Relaxed structures from a DFT study of interstitial Rh in HfO2 (P21/c)

They can include metastable forms and reference structures, such as a clean host or a free molecule. Learned potentials proposed many of the starting structures, and made any amorphous part.

A periodic cell (Hf48O96Rh, charge -1), relaxed in HSE06:
145
Lattice="-4.2489 10.3633 -5.2169 4.2489 10.3633 5.2169 11.0918 -5.1816 -5.2374" pbc="T T T"
Hf 7.737 5.451 -8.907
O 6.143 6.54 -7.903
O 6.639 3.857 -7.731
O 6.657 9.041 -7.719
O 8.476 0.888 -7.06
O 3.353 6.041 -7.023
O 8.473 6.035 -7
O 8.473 11.235 -7.026
Hf 5.083 4.971 -6.75
Hf 5.084 10.152 -6.748
Hf 7.304 2.386 -6.332
Hf 2.185 7.546 -6.304
Hf 7.299 7.557 -6.309
O -0.984 8.365 -6.164
O 8.98 -1.676 -6.022
O 3.907 3.461 -6.035
O 9.018 3.464 -6.031
O 3.915 8.628 -6.036
O 9.026 8.629 -6.047
O 5.745 1.263 -5.366
O 10.835 1.271 -5.362
O 10.849 11.613 -5.364
O 10.659 -3.845 -5.286
O 0.653 6.388 -5.319
O 5.733 6.432 -5.322
O 10.85 6.439 -5.346
O 0.65 11.64 -5.329
O 5.752 11.623 -5.346
O 6.212 3.924 -5.113
O 1.137 9.116 -5.103
O 6.218 9.105 -5.118
O 8.049 1.732 -4.438
O 2.935 6.892 -4.411
O 8.038 6.912 -4.411
O 2.952 12.085 -4.419
O 8.049 12.099 -4.426
Hf 4.648 2.795 -4.153
Hf 9.768 2.813 -4.153
Hf -0.457 7.971 -4.152
Hf 9.77 7.981 -4.153
O -2.292 12.295 -4.229
Hf 9.763 13.184 -4.163
Hf 9.752 -2.366 -4.127
Hf 4.648 7.982 -4.14
Hf -0.478 13.187 -4.116
Hf 4.669 13.164 -4.15
Hf 6.893 0.217 -3.728
Hf 11.976 0.218 -3.712
Hf 1.753 5.376 -3.692
Hf 6.864 5.397 -3.698
Hf 11.996 5.4 -3.704
Hf 1.761 10.585 -3.699
Hf 6.879 10.577 -3.717
Hf 11.98 10.583 -3.722
Hf 6.869 15.769 -3.706
O 8.598 -0.831 -3.416
O 3.466 4.283 -3.409
O 8.587 4.316 -3.426
O -1.646 9.464 -3.387
O 3.486 9.499 -3.426
O 8.598 9.497 -3.442
O 3.499 14.667 -3.44
O 8.589 14.689 -3.429
O 5.357 1.33 -2.755
O 10.415 11.703 -2.755
O 10.42 1.346 -2.738
O 0.186 6.516 -2.736
O 5.3 6.515 -2.725
O 10.408 6.52 -2.733
O 0.183 11.681 -2.724
O 5.31 11.69 -2.735
O 5.293 16.869 -2.725
O 5.837 -1.354 -2.531
O 0.648 3.835 -2.492
O 5.778 3.842 -2.505
O 10.899 3.856 -2.516
O 0.681 9.026 -2.506
O 5.794 9.025 -2.518
O 10.898 9.031 -2.52
O 0.67 14.179 -2.509
O 5.796 14.201 -2.513
O 2.717 1.138 -1.958
O 7.617 0.868 -1.805
O 2.491 6.047 -1.81
O 7.605 6.041 -1.805
O 12.732 6.073 -1.825
O 2.501 11.226 -1.807
O 7.622 11.228 -1.842
O 2.48 16.305 -1.814
Hf 4.32 -0.197 -1.564
Hf 4.201 4.946 -1.521
Hf -0.903 4.964 -1.523
Hf 9.336 4.974 -1.54
Hf -0.891 10.141 -1.523
Hf 4.226 10.143 -1.534
Hf 9.335 10.146 -1.545
Hf -0.898 15.327 -1.529
Hf 4.237 15.304 -1.534
Hf 1.346 17.83 -1.151
Hf 6.455 2.383 -1.093
Hf 11.57 2.393 -1.106
Hf 1.314 7.558 -1.1
Hf 6.432 7.56 -1.095
Hf 11.554 7.561 -1.097
Hf 1.327 12.73 -1.088
Hf 6.445 12.722 -1.104
Hf 1.282 2.34 -1.008
Rh 1.875 -0.297 -0.817
O 3.019 3.492 -0.753
O 8.173 3.457 -0.821
O 13.281 3.476 -0.822
O 3.042 8.636 -0.829
O 8.158 8.637 -0.821
O 3.059 13.799 -0.82
O 4.867 6.431 -0.128
O 9.971 6.44 -0.125
O 4.875 11.613 -0.122
O 5.365 3.925 0.097
O 10.476 3.934 0.094
O 0.205 3.958 0.118
O 0.238 9.112 0.106
O 5.362 9.111 0.076
O 10.452 9.119 0.089
O 0.244 14.286 0.106
O 5.365 14.261 0.107
O 0.253 19.46 0.114
O 7.21 12.041 0.727
O 2.035 6.916 0.8
O 7.169 6.909 0.809
O 12.242 6.951 0.822
O 2.062 12.095 0.802
O 2.062 17.267 0.779
Hf 3.77 7.966 1.052
Hf 8.897 7.988 1.078
Hf 3.787 13.17 1.083
Hf 6.014 5.368 1.496
Hf 6.01 10.585 1.524
O 2.638 4.384 1.804
O 2.596 9.502 1.786
O 7.737 9.505 1.794
O 2.603 14.679 1.796
O 4.446 6.452 2.472
O 4.43 11.696 2.462
O 4.836 8.896 2.608
Hf 3.407 10.178 3.68

A periodic cell (Hf48O96Rh, net moment 1 μB), relaxed in HSE06:
145
Lattice="-4.2489 10.3633 -5.2169 4.2489 10.3633 5.2169 11.0918 -5.1816 -5.2374" pbc="T T T"
Hf 7.747 5.394 -8.925
O 6.177 6.52 -7.954
O 6.654 3.852 -7.739
O 6.658 9.034 -7.743
O 8.483 11.251 -7.056
O 8.482 0.868 -7.043
O 3.363 6.044 -7.015
O 8.481 6.051 -7.031
Hf 5.097 4.978 -6.754
Hf 5.086 10.147 -6.761
Hf 7.297 2.371 -6.329
Hf 2.188 7.557 -6.303
Hf 7.307 7.564 -6.321
O 9.02 -1.717 -6.029
O 3.942 3.47 -6.024
O 8.997 3.453 -6.046
O -1.208 8.643 -6.026
O 3.914 8.634 -6.039
O 9.015 8.661 -6.042
O 10.85 -3.927 -5.355
O 10.85 1.241 -5.352
O 5.751 11.624 -5.36
O 10.85 11.631 -5.36
O 5.733 1.251 -5.342
O 0.619 6.439 -5.331
O 5.736 6.445 -5.343
O 10.788 6.465 -5.303
O 0.621 11.608 -5.323
O 6.236 3.933 -5.12
O 1.106 9.102 -5.112
O 6.223 9.114 -5.142
O 2.949 12.066 -4.467
O 8.027 1.713 -4.437
O 2.923 6.916 -4.398
O 8.029 6.928 -4.415
O -2.181 12.082 -4.41
O 8.063 12.092 -4.441
Hf 9.774 13.182 -4.15
Hf 9.773 -2.374 -4.148
Hf 4.674 2.808 -4.136
Hf 9.726 2.794 -4.145
Hf -0.462 7.986 -4.134
Hf 4.654 7.988 -4.144
Hf 9.756 8.004 -4.148
Hf -0.463 13.161 -4.127
Hf 4.649 13.168 -4.143
Hf 6.868 0.208 -3.701
Hf 11.985 0.223 -3.727
Hf 1.763 5.384 -3.704
Hf 6.867 5.404 -3.706
Hf 1.773 10.584 -3.714
Hf 6.905 10.579 -3.744
Hf 11.991 10.582 -3.713
Hf 6.87 15.76 -3.688
Hf 11.839 5.404 -3.57
O 3.521 9.531 -3.452
O 8.595 -0.867 -3.43
O 3.491 4.314 -3.43
O 8.584 4.323 -3.415
O -1.631 9.493 -3.403
O 8.617 9.525 -3.439
O 3.475 14.66 -3.408
O 8.589 14.675 -3.415
O 5.363 11.707 -2.765
O 5.307 1.329 -2.721
O 10.424 1.343 -2.746
O 0.192 6.511 -2.727
O 5.289 6.51 -2.726
O 10.345 6.561 -2.672
O 0.203 11.683 -2.695
O 10.422 11.703 -2.741
O 5.302 16.88 -2.713
O 5.868 9.006 -2.553
O 5.786 -1.337 -2.5
O 0.666 3.822 -2.511
O 5.79 3.844 -2.506
O 10.851 3.863 -2.462
O 0.678 9.018 -2.5
O 10.911 9.038 -2.507
O 0.664 14.206 -2.493
O 5.783 14.216 -2.494
O 2.618 11.388 -1.946
O 2.492 0.861 -1.813
O 7.622 0.873 -1.828
O 2.449 5.947 -1.789
O 7.588 6.038 -1.803
O 12.706 6.063 -1.791
O 7.622 11.229 -1.821
O 2.495 16.413 -1.81
Hf 4.377 10.194 -1.607
Hf 4.214 -0.22 -1.53
Hf -0.892 4.96 -1.526
Hf 4.217 4.952 -1.529
Hf 9.289 4.971 -1.49
Hf -0.892 10.143 -1.498
Hf 9.333 10.149 -1.534
Hf -0.898 15.342 -1.53
Hf 4.215 15.327 -1.518
Hf 1.328 2.369 -1.091
Hf 6.431 2.365 -1.097
Hf 11.557 2.381 -1.098
Hf 1.343 7.522 -1.114
Hf 6.435 7.555 -1.094
Hf 11.538 7.582 -1.063
Hf 1.303 12.75 -1.067
Hf 6.486 12.764 -1.098
Hf 1.324 17.925 -1.099
O 3.251 8.362 -1.02
O 3.061 3.426 -0.811
O 8.142 3.461 -0.804
O 13.26 3.486 -0.797
O 8.175 8.623 -0.823
O 3.025 13.838 -0.781
Rh 2.338 10.095 -0.227
O 4.896 6.4 -0.102
O 9.982 6.433 -0.091
O 4.965 11.667 -0.144
O 0.25 3.918 0.105
O 5.355 3.903 0.114
O 10.454 3.924 0.123
O 5.415 9.107 0.085
O 10.466 9.104 0.109
O 0.236 14.3 0.109
O 5.358 14.297 0.104
O 0.247 19.477 0.099
O 0.143 9.097 0.154
O 2.074 6.913 0.778
O 7.188 6.893 0.801
O 12.292 6.913 0.813
O 2.035 12.102 0.844
O 7.22 12.091 0.805
O 2.064 17.272 0.796
Hf 3.809 7.966 1.041
Hf 8.894 7.98 1.084
Hf 3.793 13.168 1.078
Hf 6.01 5.384 1.519
Hf 6.019 10.588 1.498
O 2.617 4.321 1.792
O 7.73 9.495 1.797
O 2.616 14.675 1.805
O 2.507 9.395 1.873
O 4.442 6.522 2.479
O 4.425 11.676 2.472
O 4.907 9.035 2.689
Hf 3.356 10.145 3.691

A periodic cell (Hf48O96Rh, charge +2, net moment 1 μB), relaxed in HSE06:
145
Lattice="-4.2489 10.3633 -5.2169 4.2489 10.3633 5.2169 11.0918 -5.1816 -5.2374" pbc="T T T"
Hf 7.749 5.399 -8.928
O 6.182 6.518 -7.958
O 6.659 9.035 -7.75
O 6.668 3.854 -7.739
O 8.478 0.873 -7.038
O 3.36 6.031 -7.022
O 8.492 6.056 -7.037
O 8.477 11.242 -7.048
Hf 5.092 4.969 -6.767
Hf 5.085 10.151 -6.768
Hf 7.3 2.381 -6.323
Hf 2.19 7.552 -6.316
Hf 7.308 7.565 -6.333
O 3.922 8.624 -6.062
O 9.017 -1.724 -6.031
O 3.925 3.448 -6.039
O 9.041 3.453 -6.038
O -1.206 8.637 -6.024
O 9.026 8.649 -6.044
O 10.848 -3.92 -5.356
O 10.85 1.258 -5.351
O 5.745 6.435 -5.357
O 5.752 11.625 -5.359
O 10.852 11.626 -5.352
O 5.736 1.256 -5.339
O 0.623 6.433 -5.325
O 10.82 6.454 -5.293
O 0.615 11.604 -5.318
O 6.234 9.116 -5.16
O 6.221 3.925 -5.122
O 1.109 9.101 -5.105
O 8.032 1.733 -4.421
O 2.94 6.905 -4.43
O 8.024 6.929 -4.412
O -2.178 12.089 -4.416
O 2.927 12.067 -4.397
O 8.07 12.107 -4.448
Hf 4.678 7.952 -4.195
Hf 9.787 13.187 -4.158
Hf 9.767 -2.37 -4.144
Hf 4.657 2.8 -4.138
Hf 9.732 2.79 -4.149
Hf -0.467 7.983 -4.135
Hf 9.739 8.008 -4.148
Hf -0.465 13.169 -4.136
Hf 4.648 13.163 -4.145
Hf 6.934 10.585 -3.776
Hf 6.865 0.212 -3.694
Hf 11.987 0.215 -3.72
Hf 1.773 5.406 -3.704
Hf 6.872 5.388 -3.713
Hf 1.758 10.55 -3.714
Hf 11.978 10.587 -3.703
Hf 6.872 15.757 -3.693
Hf 11.745 5.406 -3.533
O 3.528 9.491 -3.451
O 8.632 9.544 -3.453
O 8.597 -0.849 -3.439
O 3.478 4.309 -3.423
O 8.61 4.335 -3.423
O -1.613 9.506 -3.406
O 3.479 14.666 -3.412
O 8.6 14.68 -3.436
O 5.355 11.682 -2.775
O 5.289 1.327 -2.722
O 10.428 1.349 -2.746
O 0.19 6.514 -2.717
O 5.3 6.505 -2.736
O 10.311 6.567 -2.656
O 0.235 11.7 -2.688
O 10.418 11.714 -2.734
O 5.297 16.873 -2.71
O 5.895 8.978 -2.588
O 5.775 -1.337 -2.503
O 0.675 3.849 -2.506
O 5.788 3.831 -2.51
O 10.85 3.863 -2.469
O 0.698 9.032 -2.48
O 10.906 9.04 -2.507
O 0.666 14.219 -2.497
O 5.778 14.195 -2.497
O 2.478 0.857 -1.817
O 7.605 0.865 -1.808
O 7.573 6.001 -1.791
O 2.51 6.062 -1.815
O 12.678 6.053 -1.793
O 7.596 11.209 -1.82
O 2.586 11.252 -1.805
O 2.495 16.404 -1.805
Hf 4.46 10.138 -1.711
Hf 4.208 -0.218 -1.532
Hf -0.908 4.957 -1.519
Hf 4.228 4.958 -1.541
Hf 9.272 4.959 -1.468
Hf -0.895 10.157 -1.513
Hf 9.333 10.157 -1.53
Hf -0.909 15.347 -1.526
Hf 4.219 15.33 -1.524
Hf 1.332 2.38 -1.088
Hf 6.419 2.358 -1.086
Hf 11.558 2.382 -1.099
Hf 1.292 7.513 -1.107
Hf 6.467 7.537 -1.096
Hf 1.276 12.813 -1.082
Hf 6.474 12.755 -1.094
Hf 1.33 17.921 -1.087
Hf 11.528 7.593 -1.049
O 3.085 8.635 -0.864
O 8.136 3.437 -0.796
O 3.05 3.455 -0.81
O 13.278 3.478 -0.847
O 8.182 8.616 -0.832
O 3.028 13.815 -0.788
O 4.868 6.435 -0.112
O 9.972 6.429 -0.084
O 4.848 11.599 -0.141
O 5.386 9.09 0.049
Rh 2.557 10.364 -0.003
O 0.242 3.93 0.101
O 5.354 3.919 0.108
O 10.454 3.92 0.116
O 0.265 9.127 0.135
O 10.46 9.11 0.113
O 0.246 14.291 0.106
O 5.356 14.287 0.107
O 0.25 19.486 0.095
O 2.086 6.912 0.781
O 7.179 6.896 0.8
O 12.284 6.921 0.818
O 7.164 12.091 0.794
O 2.064 17.272 0.804
O 2.029 12.092 0.858
Hf 3.838 7.913 1.076
Hf 8.898 7.98 1.089
Hf 3.822 13.213 1.1
Hf 6.024 5.38 1.52
Hf 6.009 10.569 1.507
O 2.619 4.322 1.798
O 2.528 9.475 1.798
O 7.713 9.488 1.793
O 2.604 14.665 1.809
O 4.448 6.508 2.49
O 4.416 11.694 2.474
O 4.88 9.026 2.682
Hf 3.356 10.176 3.707

A periodic cell (Hf48O96Rh, charge +4, net moment 1 μB), relaxed in HSE06:
145
Lattice="-4.2489 10.3633 -5.2169 4.2489 10.3633 5.2169 11.0918 -5.1816 -5.2374" pbc="T T T"
Hf 7.755 5.41 -8.929
O 6.186 6.526 -7.951
O 6.662 9.045 -7.755
O 6.699 3.865 -7.728
O 8.479 11.261 -7.05
O 8.489 0.903 -7.019
O 3.363 6.015 -7.024
O 8.502 6.063 -7.037
Hf 5.118 4.999 -6.784
Hf 5.078 10.147 -6.76
Hf 7.307 2.402 -6.323
Hf 2.187 7.533 -6.321
Hf 7.311 7.58 -6.336
O 3.963 3.429 -6.077
O 3.917 8.612 -6.065
O 9.017 -1.706 -6.023
O 9.181 3.463 -5.976
O -1.205 8.623 -6.023
O 9.025 8.661 -6.045
O 5.751 6.435 -5.36
O 10.847 -3.907 -5.335
O 5.742 1.263 -5.343
O 10.871 1.338 -5.329
O 0.625 6.393 -5.319
O 10.781 6.493 -5.281
O 0.611 11.595 -5.322
O 5.748 11.624 -5.338
O 10.846 11.63 -5.343
O 6.23 9.119 -5.168
O 6.215 3.919 -5.118
O 1.11 9.089 -5.126
O 7.994 1.753 -4.385
O 2.939 6.888 -4.438
O 8.007 6.946 -4.398
O -2.179 12.104 -4.417
O 2.924 12.053 -4.373
O 8.065 12.13 -4.445
Hf 4.678 7.93 -4.215
Hf -0.473 13.184 -4.152
Hf 4.647 13.15 -4.152
Hf 9.793 13.194 -4.161
Hf 9.769 -2.351 -4.141
Hf 9.654 2.731 -4.098
Hf 4.649 2.78 -4.139
Hf -0.465 7.971 -4.138
Hf 9.717 8.02 -4.145
Hf 6.941 10.59 -3.785
Hf 6.838 0.183 -3.677
Hf 11.995 0.234 -3.714
Hf 1.769 5.387 -3.712
Hf 6.872 5.386 -3.715
Hf 1.739 10.528 -3.746
Hf 11.964 10.595 -3.688
Hf 6.878 15.761 -3.701
Hf 11.706 5.455 -3.497
O 8.645 9.581 -3.468
O 8.593 -0.833 -3.438
O 3.467 4.278 -3.442
O 8.615 4.343 -3.419
O -1.609 9.512 -3.41
O 3.517 9.473 -3.432
O 3.478 14.647 -3.411
O 8.622 14.695 -3.449
O 5.257 1.317 -2.733
O 10.415 1.337 -2.721
O 0.192 6.498 -2.713
O 5.301 6.494 -2.742
O 0.243 11.71 -2.701
O 5.341 11.689 -2.718
O 10.426 11.737 -2.718
O 5.294 16.864 -2.706
O 10.286 6.584 -2.633
O 5.919 8.961 -2.611
O 5.77 -1.344 -2.51
O 5.779 3.808 -2.526
O 0.673 3.865 -2.51
O 10.864 3.856 -2.526
O 0.698 9.007 -2.535
O 10.904 9.051 -2.502
O 0.65 14.228 -2.507
O 5.79 14.208 -2.523
O 2.473 0.852 -1.814
O 7.583 0.85 -1.796
O 7.56 5.964 -1.776
O 2.534 6.081 -1.84
O 12.688 6.072 -1.812
O 7.59 11.202 -1.825
O 2.495 16.384 -1.798
Hf 4.499 10.09 -1.748
O 2.519 11.179 -1.743
Hf 4.241 4.95 -1.556
Hf -0.871 10.202 -1.557
Hf 4.201 -0.228 -1.532
Hf -0.904 4.977 -1.512
Hf 9.264 4.955 -1.459
Hf 9.334 10.159 -1.529
Hf 4.21 15.311 -1.53
Hf -0.923 15.362 -1.524
Hf 1.33 2.392 -1.086
Hf 6.412 2.351 -1.083
Hf 11.558 2.395 -1.092
Hf 1.312 7.51 -1.138
Hf 6.488 7.525 -1.099
Hf 6.551 12.814 -1.147
Hf 1.223 12.862 -1.093
Hf 1.338 17.906 -1.072
Hf 11.527 7.615 -1.03
O 13.281 3.492 -0.872
O 3.099 8.688 -0.852
O 8.14 3.415 -0.799
O 3.051 3.463 -0.82
O 8.198 8.599 -0.847
O 3.003 13.782 -0.783
O 4.866 6.427 -0.115
O 9.975 6.426 -0.076
O 5.424 9.052 0.037
O 0.704 9.388 -0.009
Rh 2.557 10.363 -0.003
O 4.409 11.339 0.002
O 5.359 3.915 0.098
O 10.457 3.921 0.094
O 0.239 3.971 0.095
O 10.454 9.11 0.116
O 5.334 14.207 0.085
O 0.247 14.3 0.108
O 0.253 19.495 0.098
O 7.024 12.082 0.731
O 2.11 6.945 0.776
O 7.18 6.885 0.801
O 12.288 6.933 0.82
O 2.015 12.039 0.845
O 2.062 17.263 0.814
Hf 3.89 7.865 1.086
Hf 8.894 7.965 1.091
Hf 3.801 13.216 1.131
Hf 6.037 5.364 1.517
Hf 5.985 10.525 1.55
O 2.595 9.547 1.737
O 2.618 4.343 1.791
O 7.703 9.482 1.793
O 2.579 14.646 1.833
O 4.463 6.499 2.5
O 4.416 11.72 2.528
O 4.87 9.017 2.694
Hf 3.374 10.199 3.739

A periodic cell (Hf48O96Rh, charge +3), relaxed in HSE06:
145
Lattice="-4.2489 10.3633 -5.2169 4.2489 10.3633 5.2169 11.0918 -5.1816 -5.2374" pbc="T T T"
Hf 7.755 5.407 -8.929
O 6.184 6.521 -7.951
O 6.661 9.038 -7.755
O 6.693 3.861 -7.727
O 8.488 0.901 -7.019
O 3.358 6.009 -7.019
O 8.501 6.058 -7.037
O 8.481 11.255 -7.05
Hf 5.111 4.992 -6.782
Hf 5.081 10.145 -6.763
Hf 7.312 2.401 -6.321
Hf 2.186 7.537 -6.321
Hf 7.315 7.574 -6.335
O 3.95 3.423 -6.079
O 3.925 8.601 -6.08
O 9.02 -1.707 -6.025
O 9.166 3.464 -5.983
O -1.207 8.628 -6.025
O 9.023 8.66 -6.044
O 5.752 6.432 -5.361
O 10.847 -3.905 -5.335
O 5.747 1.263 -5.344
O 10.869 1.335 -5.335
O 0.624 6.394 -5.322
O 10.782 6.485 -5.29
O 0.614 11.598 -5.325
O 5.747 11.622 -5.342
O 10.847 11.63 -5.345
O 6.231 9.116 -5.167
O 6.209 3.918 -5.119
O 1.11 9.087 -5.129
O 8.007 1.758 -4.384
O 2.937 6.889 -4.438
O 8.012 6.942 -4.402
O -2.177 12.099 -4.418
O 2.927 12.064 -4.392
O 8.063 12.121 -4.44
Hf 4.678 7.932 -4.214
Hf 4.647 13.157 -4.153
Hf 9.79 13.19 -4.159
Hf 9.771 -2.356 -4.142
Hf 9.676 2.744 -4.107
Hf 4.644 2.78 -4.143
Hf -0.463 7.976 -4.139
Hf 9.732 8.012 -4.148
Hf -0.469 13.18 -4.148
Hf 6.934 10.583 -3.776
Hf 6.845 0.19 -3.682
Hf 11.999 0.232 -3.717
Hf 1.765 5.383 -3.713
Hf 6.872 5.387 -3.714
Hf 1.75 10.54 -3.738
Hf 11.968 10.592 -3.694
Hf 6.876 15.763 -3.7
Hf 11.755 5.445 -3.497
O 3.524 9.481 -3.474
O 8.64 9.567 -3.463
O 8.599 -0.828 -3.444
O 3.469 4.28 -3.445
O 8.612 4.341 -3.423
O -1.613 9.506 -3.408
O 3.476 14.653 -3.414
O 8.619 14.696 -3.448
O 5.263 1.32 -2.736
O 10.418 1.335 -2.726
O 0.194 6.502 -2.716
O 5.3 6.495 -2.744
O 0.228 11.706 -2.705
O 5.345 11.692 -2.726
O 10.427 11.731 -2.72
O 5.296 16.87 -2.708
O 10.305 6.578 -2.641
O 5.9 8.966 -2.605
O 5.773 -1.339 -2.512
O 5.779 3.813 -2.526
O 0.671 3.861 -2.509
O 10.861 3.853 -2.52
O 0.698 9.011 -2.536
O 10.906 9.05 -2.502
O 0.659 14.22 -2.502
O 5.787 14.209 -2.52
O 7.586 0.849 -1.798
O 2.478 0.857 -1.818
O 7.566 5.978 -1.783
O 2.529 6.067 -1.842
O 12.681 6.064 -1.772
O 2.534 11.213 -1.805
O 7.593 11.203 -1.823
O 2.495 16.395 -1.805
Hf 4.451 10.1 -1.749
Hf 4.238 4.952 -1.552
Hf 4.201 -0.226 -1.534
Hf -0.9 4.98 -1.513
Hf 9.272 4.962 -1.47
Hf -0.861 10.198 -1.549
Hf 9.333 10.157 -1.532
Hf 4.207 15.313 -1.53
Hf -0.911 15.353 -1.524
Hf 1.328 2.387 -1.087
Hf 6.416 2.355 -1.087
Hf 11.559 2.388 -1.093
Hf 1.326 7.521 -1.136
Hf 6.474 7.532 -1.098
Hf 1.255 12.826 -1.088
Hf 6.529 12.8 -1.139
Hf 1.334 17.91 -1.078
Hf 11.527 7.613 -1.032
O 13.278 3.481 -0.854
O 3.12 8.647 -0.87
O 8.143 3.424 -0.806
O 3.051 3.462 -0.819
O 8.193 8.603 -0.844
O 3.007 13.804 -0.778
O 4.869 6.425 -0.116
O 9.975 6.429 -0.079
O 5.423 9.06 0.043
O 0.675 9.357 0.004
Rh 2.557 10.363 -0.004
O 4.44 11.37 -0.013
O 5.359 3.914 0.099
O 10.458 3.923 0.096
O 0.241 3.969 0.096
O 10.454 9.113 0.115
O 5.337 14.21 0.089
O 0.245 14.302 0.107
O 0.251 19.492 0.099
O 7.04 12.081 0.737
O 2.107 6.922 0.769
O 7.182 6.885 0.798
O 12.281 6.944 0.834
O 2.063 17.264 0.81
O 1.994 12.079 0.861
Hf 3.859 7.901 1.079
Hf 8.891 7.971 1.089
Hf 3.788 13.206 1.127
Hf 6.025 5.374 1.515
Hf 5.975 10.529 1.54
O 2.619 4.332 1.796
O 2.58 9.514 1.796
O 7.705 9.487 1.791
O 2.585 14.66 1.833
O 4.455 6.506 2.493
O 4.415 11.716 2.528
O 4.886 9.021 2.696
Hf 3.364 10.187 3.729

A periodic cell (Hf48O96Rh, charge +2, net moment 1 μB), relaxed in HSE06:
145
Lattice="-4.2489 10.3633 -5.2169 4.2489 10.3633 5.2169 11.0918 -5.1816 -5.2374" pbc="T T T"
Hf 7.749 5.399 -8.93
O 6.181 6.518 -7.959
O 6.659 9.035 -7.752
O 6.668 3.854 -7.74
O 8.478 0.873 -7.039
O 3.36 6.031 -7.023
O 8.492 6.056 -7.038
O 8.477 11.242 -7.05
Hf 5.092 4.969 -6.768
Hf 5.085 10.151 -6.769
Hf 7.3 2.381 -6.324
Hf 2.19 7.552 -6.318
Hf 7.308 7.565 -6.335
O 3.922 8.624 -6.063
O 9.017 -1.723 -6.032
O 3.925 3.449 -6.041
O 9.041 3.453 -6.039
O -1.206 8.637 -6.025
O 9.026 8.649 -6.045
O 10.848 -3.92 -5.357
O 10.85 1.258 -5.352
O 5.745 6.435 -5.358
O 5.752 11.625 -5.361
O 10.852 11.626 -5.353
O 5.736 1.256 -5.34
O 0.623 6.433 -5.326
O 10.82 6.454 -5.294
O 0.615 11.604 -5.32
O 6.234 9.116 -5.161
O 6.221 3.925 -5.123
O 1.109 9.101 -5.106
O 8.032 1.733 -4.423
O 2.94 6.905 -4.431
O 8.023 6.929 -4.413
O -2.178 12.089 -4.417
O 2.927 12.067 -4.398
O 8.07 12.107 -4.449
Hf 9.732 2.79 -4.151
Hf 4.678 7.952 -4.196
Hf 9.787 13.187 -4.16
Hf 9.767 -2.37 -4.146
Hf 4.657 2.8 -4.139
Hf -0.467 7.983 -4.137
Hf 9.739 8.008 -4.15
Hf -0.465 13.169 -4.138
Hf 4.648 13.163 -4.146
Hf 6.933 10.585 -3.778
Hf 6.865 0.213 -3.695
Hf 11.987 0.215 -3.721
Hf 1.773 5.406 -3.705
Hf 6.872 5.388 -3.715
Hf 1.758 10.55 -3.715
Hf 11.977 10.587 -3.704
Hf 6.872 15.757 -3.694
Hf 11.745 5.407 -3.534
O 3.528 9.491 -3.452
O 8.632 9.544 -3.454
O 8.597 -0.849 -3.44
O 3.478 4.309 -3.424
O 8.61 4.335 -3.425
O -1.613 9.506 -3.407
O 3.479 14.666 -3.414
O 8.6 14.68 -3.437
O 5.355 11.682 -2.776
O 5.289 1.327 -2.723
O 10.428 1.35 -2.748
O 0.19 6.514 -2.719
O 5.3 6.505 -2.738
O 10.311 6.567 -2.658
O 0.234 11.7 -2.69
O 10.418 11.714 -2.735
O 5.297 16.873 -2.712
O 5.895 8.978 -2.589
O 5.775 -1.337 -2.504
O 0.675 3.849 -2.507
O 5.788 3.831 -2.511
O 10.85 3.863 -2.471
O 0.698 9.032 -2.481
O 10.906 9.04 -2.509
O 0.666 14.219 -2.498
O 5.778 14.195 -2.499
O 2.478 0.857 -1.819
O 7.605 0.865 -1.809
O 7.573 6.001 -1.792
O 2.51 6.062 -1.817
O 12.678 6.053 -1.795
O 7.596 11.21 -1.822
O 2.586 11.252 -1.806
O 2.495 16.404 -1.806
Hf 4.46 10.138 -1.712
Hf 4.208 -0.218 -1.534
Hf -0.908 4.957 -1.521
Hf 4.228 4.958 -1.542
Hf 9.272 4.959 -1.469
Hf -0.895 10.157 -1.515
Hf 9.333 10.157 -1.532
Hf -0.91 15.347 -1.527
Hf 4.218 15.33 -1.525
Hf 1.332 2.38 -1.089
Hf 6.419 2.358 -1.087
Hf 11.557 2.382 -1.1
Hf 1.292 7.513 -1.108
Hf 6.467 7.537 -1.097
Hf 1.276 12.813 -1.084
Hf 6.474 12.755 -1.096
Hf 1.33 17.921 -1.088
Hf 11.528 7.593 -1.05
O 3.085 8.634 -0.866
O 8.136 3.437 -0.797
O 3.05 3.455 -0.811
O 13.278 3.478 -0.848
O 8.182 8.616 -0.833
O 3.028 13.815 -0.789
O 4.868 6.435 -0.114
O 9.972 6.429 -0.085
O 4.848 11.599 -0.142
O 5.386 9.09 0.048
Rh 2.557 10.363 -0.004
O 0.242 3.93 0.1
O 5.354 3.919 0.107
O 10.454 3.92 0.114
O 0.266 9.127 0.133
O 10.46 9.11 0.112
O 0.245 14.291 0.105
O 5.356 14.287 0.106
O 0.25 19.486 0.094
O 2.086 6.912 0.78
O 7.179 6.896 0.798
O 12.284 6.92 0.817
O 7.164 12.091 0.793
O 2.063 17.272 0.802
O 2.029 12.091 0.856
Hf 3.838 7.913 1.075
Hf 8.897 7.98 1.088
Hf 3.822 13.213 1.099
Hf 6.023 5.38 1.518
Hf 6.009 10.569 1.505
O 2.619 4.322 1.797
O 2.528 9.474 1.797
O 7.713 9.488 1.792
O 2.603 14.664 1.808
O 4.448 6.508 2.489
O 4.415 11.694 2.472
O 4.879 9.026 2.681
Hf 3.355 10.176 3.706
